Relaxed structures: Al0.3125Ga0.6875As0.8125Sb0.1875/AlAs on In0.1875Al0.8125As(001)

Each layer is strained to the substrate's lattice, and an alloy is one quasirandom cell.

Bulk Al0.3125Ga0.6875As0.8125Sb0.1875, strained in its (001) plane (5 Al, 13 As, 11 Ga and 3 Sb atoms), relaxed in r2SCAN+rVV10:
32
Lattice="8.1232 0 0 0 8.1232 0 0 0 11.4919" pbc="T T T"
Al 0.002 4.076 0.689
Al 0.001 8.108 0.687
Al 4.058 4.066 0.906
Ga 4.057 8.12 0.868
As 1.971 4.077 2.188
As 6.151 4.083 2.183
As 1.98 8.108 2.178
As 6.143 8.104 2.173
Al 6.204 2.029 3.53
Ga 1.928 2.027 3.552
Ga 2.01 6.097 3.623
Ga 6.113 6.098 3.625
Sb 4.061 2.03 5.028
As 8.119 2.028 5.028
As 0 6.095 5.032
As 4.06 6.093 5.036
Ga 0.002 4.063 6.415
Ga 0.002 8.122 6.417
Ga 4.058 4.144 6.534
Ga 4.058 8.04 6.536
As 1.983 4.079 7.874
As 6.14 4.075 7.87
As 1.982 8.104 7.874
As 6.142 8.109 7.87
Ga 1.941 2.029 9.258
Ga 6.18 2.029 9.259
Ga 1.924 6.093 9.285
Al 6.212 6.093 9.269
As 0 2.03 10.768
Sb 4.06 2.037 10.772
Sb 4.062 6.087 10.767
As 8.121 6.092 10.777

A superlattice of the two layers (33 Al, 44 As, 15 Ga and 4 Sb atoms), relaxed in r2SCAN:
96
Lattice="8.1232 0 0 0 8.1232 0 0 0 34.0156" pbc="T T T"
Al 0.002 4.089 0.738
Al 0.001 8.095 0.733
Al 4.062 4.066 0.764
Ga 4.06 8.12 0.763
As 2.021 4.083 2.146
As 6.105 4.086 2.144
As 2.017 8.102 2.148
As 6.107 8.1 2.146
Ga 1.957 2.031 3.511
Al 6.183 2.032 3.493
Ga 2.04 6.092 3.595
Ga 6.087 6.093 3.597
As 0 2.03 4.969
Sb 4.065 2.031 5.02
As 0.003 6.093 4.98
As 4.063 6.092 5.036
Ga 0.004 0 6.375
Ga 0.004 4.062 6.375
Ga 4.06 4.143 6.525
Ga 4.06 8.042 6.525
As 6.149 4.074 7.849
As 6.15 8.11 7.847
As 1.978 4.079 7.853
As 1.977 8.106 7.851
Ga 1.94 2.029 9.243
Ga 6.184 2.029 9.243
Al 6.214 6.094 9.249
Ga 1.923 6.094 9.267
As 0.001 2.03 10.754
Sb 4.061 2.038 10.761
Sb 4.063 6.085 10.754
As 8.12 6.092 10.759
Al 0.002 4.077 12.164
Al 0.001 8.107 12.163
Al 4.059 4.066 12.393
Ga 4.058 8.12 12.353
As 1.963 4.075 13.669
As 6.16 4.08 13.664
As 1.971 8.11 13.66
As 6.152 8.106 13.656
Ga 1.915 2.027 15.041
Al 6.214 2.029 15.021
Ga 1.996 6.096 15.104
Ga 6.125 6.098 15.106
Sb 4.062 2.03 16.497
As 4.06 6.093 16.493
As 8.114 2.028 16.553
As -0.001 6.095 16.551
Al 8.122 4.067 17.947
Al 4.057 4.162 18.002
Al 4.057 8.024 18.003
Al 8.122 8.118 17.951
As 2.014 4.083 19.376
As 6.104 4.081 19.374
As 2.014 8.103 19.378
As 6.104 8.104 19.376
Al 2.033 2.031 20.756
Al 6.087 2.031 20.756
Al 2.008 6.092 20.796
Al 6.11 6.092 20.795
As 4.06 2.031 22.162
As 8.121 2.031 22.158
As 4.059 6.092 22.171
As 8.12 6.092 22.207
Al 4.06 0.002 23.568
Al 8.122 0.011 23.579
Al 4.06 4.06 23.569
Al 8.122 4.051 23.579
As 2.032 0.004 24.972
As 6.089 0.004 24.972
As 2.032 4.058 24.973
As 6.089 4.058 24.973
Al 2.032 2.031 26.374
Al 6.09 2.031 26.374
Al 2.03 6.093 26.37
Al 6.092 6.093 26.369
As -0.001 2.031 27.771
As 4.061 2.031 27.77
As -0.001 6.092 27.771
As 4.061 6.093 27.77
Al 0 0.001 29.171
Al 4.062 0.003 29.168
Al 0 4.061 29.172
Al 4.062 4.059 29.168
As 2.033 0.004 30.568
As 6.09 0.004 30.569
As 2.034 4.057 30.569
As 6.089 4.058 30.57
Al 2.031 2.029 31.977
Al 6.093 2.029 31.977
Al 2.04 6.094 31.957
Al 6.084 6.094 31.959
As 0.002 6.091 33.332
As 0.001 2.031 33.383
As 4.062 2.034 33.378
As 4.061 6.089 33.368
